Relaxed surfaces of TaAl3Ru4 (P4/mmm)

Miller indices refer to the conventional cell with roughly a = 4.3 Å, c = 6.1 Å. A slab's termination, or an adsorbate's site, needn't be the most stable one. Unless it was free, the lattice is the bulk crystal's, which may come from another functional.

A (100) slab (9 Al, 12 Ru and 3 Ta atoms), relaxed in r2SCAN with the first 8 atoms held:
24
Lattice="4.2849 0 0 0 6.0511 0 0 0 25.6123" pbc="T T F"
Ta 0 0 11.735
Ru 2.142 1.548 11.735
Al 0 3.026 11.735
Ru 2.142 4.503 11.735
Al 2.142 0 13.877
Ru 0 1.548 13.877
Al 2.142 3.026 13.877
Ru 0 4.503 13.877
Al 0 3.026 7.349
Ta 0 0 7.505
Ru 2.142 1.57 7.514
Ru 2.142 4.481 7.514
Al 2.142 0 9.612
Ru 0 1.533 9.565
Al 2.142 3.026 9.638
Ru 0 4.518 9.565
Ru 2.142 1.539 15.985
Ru 2.142 4.512 15.985
Ta 0 0 16.064
Al 0 3.026 16.055
Al 2.142 0 18.116
Ru 0 1.527 18.136
Al 2.142 3.026 18.072
Ru 0 4.524 18.136

A (112) slab (15 Al, 20 Ru and 5 Ta atoms), relaxed in r2SCAN:
40
Lattice="6.0598 0 0 0 8.5637 0 0 0 23.5139" pbc="T T F"
Al 3.03 4.255 7.423
Al 3.03 0.01 7.485
Ru 1.506 2.136 7.483
Ru 4.554 2.136 7.483
Ta 0 4.307 7.54
Ru 1.553 6.412 7.538
Ru 4.506 6.412 7.538
Al 0 8.534 7.543
Al 0 2.125 9.613
Ta 3.03 2.135 9.582
Ru 1.51 4.304 9.619
Ru 4.55 4.304 9.619
Al 0 6.429 9.61
Al 3.03 6.413 9.642
Ru 1.518 8.527 9.622
Ru 4.542 8.527 9.622
Ru 1.514 6.379 11.742
Ru 4.546 6.379 11.742
Ru 1.514 2.16 11.772
Ru 4.546 2.16 11.772
Al 0 4.27 11.757
Al 3.03 4.27 11.757
Ta 0 8.551 11.757
Al 3.03 8.551 11.757
Ru 1.518 0.012 13.892
Ru 4.542 0.012 13.892
Al 0 2.11 13.904
Al 3.03 2.126 13.871
Ru 1.51 4.235 13.895
Ru 4.55 4.235 13.895
Al 0 6.414 13.901
Ta 3.03 6.404 13.932
Al 0 0.005 15.971
Ru 1.553 2.127 15.976
Ru 4.506 2.127 15.976
Ta 0 4.232 15.974
Ru 1.506 6.403 16.031
Ru 4.554 6.403 16.031
Al 3.03 8.529 16.029
Al 3.03 4.284 16.091

A (001) slab (9 Al, 12 Ru and 3 Ta atoms), relaxed in r2SCAN with the first 12 atoms held:
24
Lattice="4.2849 0 0 0 4.2849 0 0 0 31.576" pbc="T T F"
Ru 2.142 0 12.024
Ru 0 2.142 12.024
Al 0 0 13.501
Al 2.142 2.142 13.501
Ru 2.142 0 14.978
Ru 0 2.142 14.978
Ta 0 0 16.527
Al 2.142 2.142 16.527
Ru 2.142 0 18.075
Ru 0 2.142 18.075
Al 0 0 19.552
Al 2.142 2.142 19.552
Al 0 0 7.623
Al 2.142 2.142 7.658
Ru 2.142 0 8.873
Ru 0 2.142 8.873
Ta 0 0 10.54
Al 2.142 2.142 10.512
Ru 2.142 0 21.015
Ru 0 2.142 21.015
Ta 0 0 22.611
Al 2.142 2.142 22.553
Ru 2.142 0 23.99
Ru 0 2.142 23.99

A (113) slab (42 Al, 56 Ru and 14 Ta atoms), relaxed in r2SCAN:
112
Lattice="6.0598 0 0 0 21.8393 0 0 0 26.6531" pbc="T T F"
Al 0 1.892 7.517
Al 3.03 1.945 7.613
Ru 1.498 3.875 7.892
Ru 4.562 3.875 7.892
Ru 1.526 14.772 8.007
Ru 4.534 14.772 8.007
Al 0 5.938 8.237
Al 3.03 16.811 8.339
Ta 3.03 5.97 8.361
Ta 0 16.773 8.402
Ru 1.47 7.999 8.778
Ru 4.59 7.999 8.778
Ru 1.536 18.856 8.774
Ru 4.524 18.856 8.774
Al 0 20.931 9.141
Al 3.03 20.956 9.123
Al 0 10.108 9.157
Al 3.03 10.07 9.205
Ru 1.509 1.184 9.432
Ru 4.551 1.184 9.432
Ru 1.498 12.186 9.512
Ru 4.562 12.186 9.512
Ta 0 3.396 9.955
Al 3.03 3.391 9.97
Al 0 14.292 10.025
Ta 3.03 14.274 9.99
Ru 1.517 5.518 10.403
Ru 4.543 5.518 10.403
Ru 1.512 16.409 10.455
Ru 4.547 16.409 10.455
Al 0 7.565 10.849
Al 3.03 7.595 10.813
Al 0 18.492 10.828
Al 3.03 18.469 10.856
Ru 1.51 9.64 11.221
Ru 4.55 9.64 11.221
Ru 1.518 20.55 11.2
Ru 4.541 20.55 11.2
Al 0 0.826 11.611
Ta 3.03 0.822 11.61
Al 3.03 11.75 11.622
Ta 0 11.759 11.608
Ru 1.514 2.955 12.058
Ru 4.546 2.955 12.058
Ru 1.521 13.88 12.121
Ru 4.539 13.88 12.121
Al 0 5.041 12.492
Al 3.03 5.048 12.464
Al 0 15.959 12.521
Al 3.03 15.957 12.545
Ru 1.518 7.109 12.892
Ru 4.542 7.109 12.892
Ru 1.512 18.025 12.91
Ru 4.548 18.025 12.91
Al 0 9.229 13.327
Ta 3.03 9.229 13.327
Ta 0 20.148 13.327
Al 3.03 20.148 13.327
Ru 1.512 0.432 13.743
Ru 4.548 0.432 13.743
Ru 1.518 11.348 13.761
Ru 4.542 11.348 13.761
Al 0 2.498 14.132
Al 3.03 2.5 14.108
Al 0 13.416 14.161
Al 3.03 13.409 14.189
Ru 1.521 4.577 14.532
Ru 4.539 4.577 14.532
Ru 1.514 15.502 14.595
Ru 4.546 15.502 14.595
Ta 0 6.698 15.045
Al 3.03 6.707 15.031
Al 0 17.631 15.042
Ta 3.03 17.635 15.043
Ru 1.51 8.817 15.432
Ru 4.55 8.817 15.432
Ru 1.518 19.746 15.453
Ru 4.541 19.746 15.453
Al 0 10.892 15.804
Al 3.03 10.862 15.84
Al 0 21.804 15.825
Al 3.03 21.827 15.797
Ru 1.512 2.048 16.198
Ru 4.547 2.048 16.198
Ru 1.517 12.939 16.25
Ru 4.543 12.939 16.25
Al 0 4.165 16.628
Ta 3.03 4.183 16.663
Ta 0 15.061 16.699
Al 3.03 15.066 16.683
Ru 1.498 6.271 17.141
Ru 4.562 6.271 17.141
Ru 1.509 17.273 17.222
Ru 4.551 17.273 17.222
Al 3.03 8.387 17.448
Al 0 8.349 17.496
Al 3.03 19.34 17.53
Al 0 19.366 17.513
Ru 1.47 10.458 17.876
Ru 4.59 10.458 17.876
Ru 1.536 21.441 17.879
Ru 4.524 21.441 17.879
Al 3.03 1.646 18.314
Ta 0 1.684 18.251
Ta 3.03 12.487 18.292
Al 0 12.519 18.416
Ru 1.526 3.685 18.646
Ru 4.534 3.685 18.646
Ru 1.498 14.582 18.761
Ru 4.562 14.582 18.761
Al 3.03 16.512 19.04
Al 0 16.565 19.136
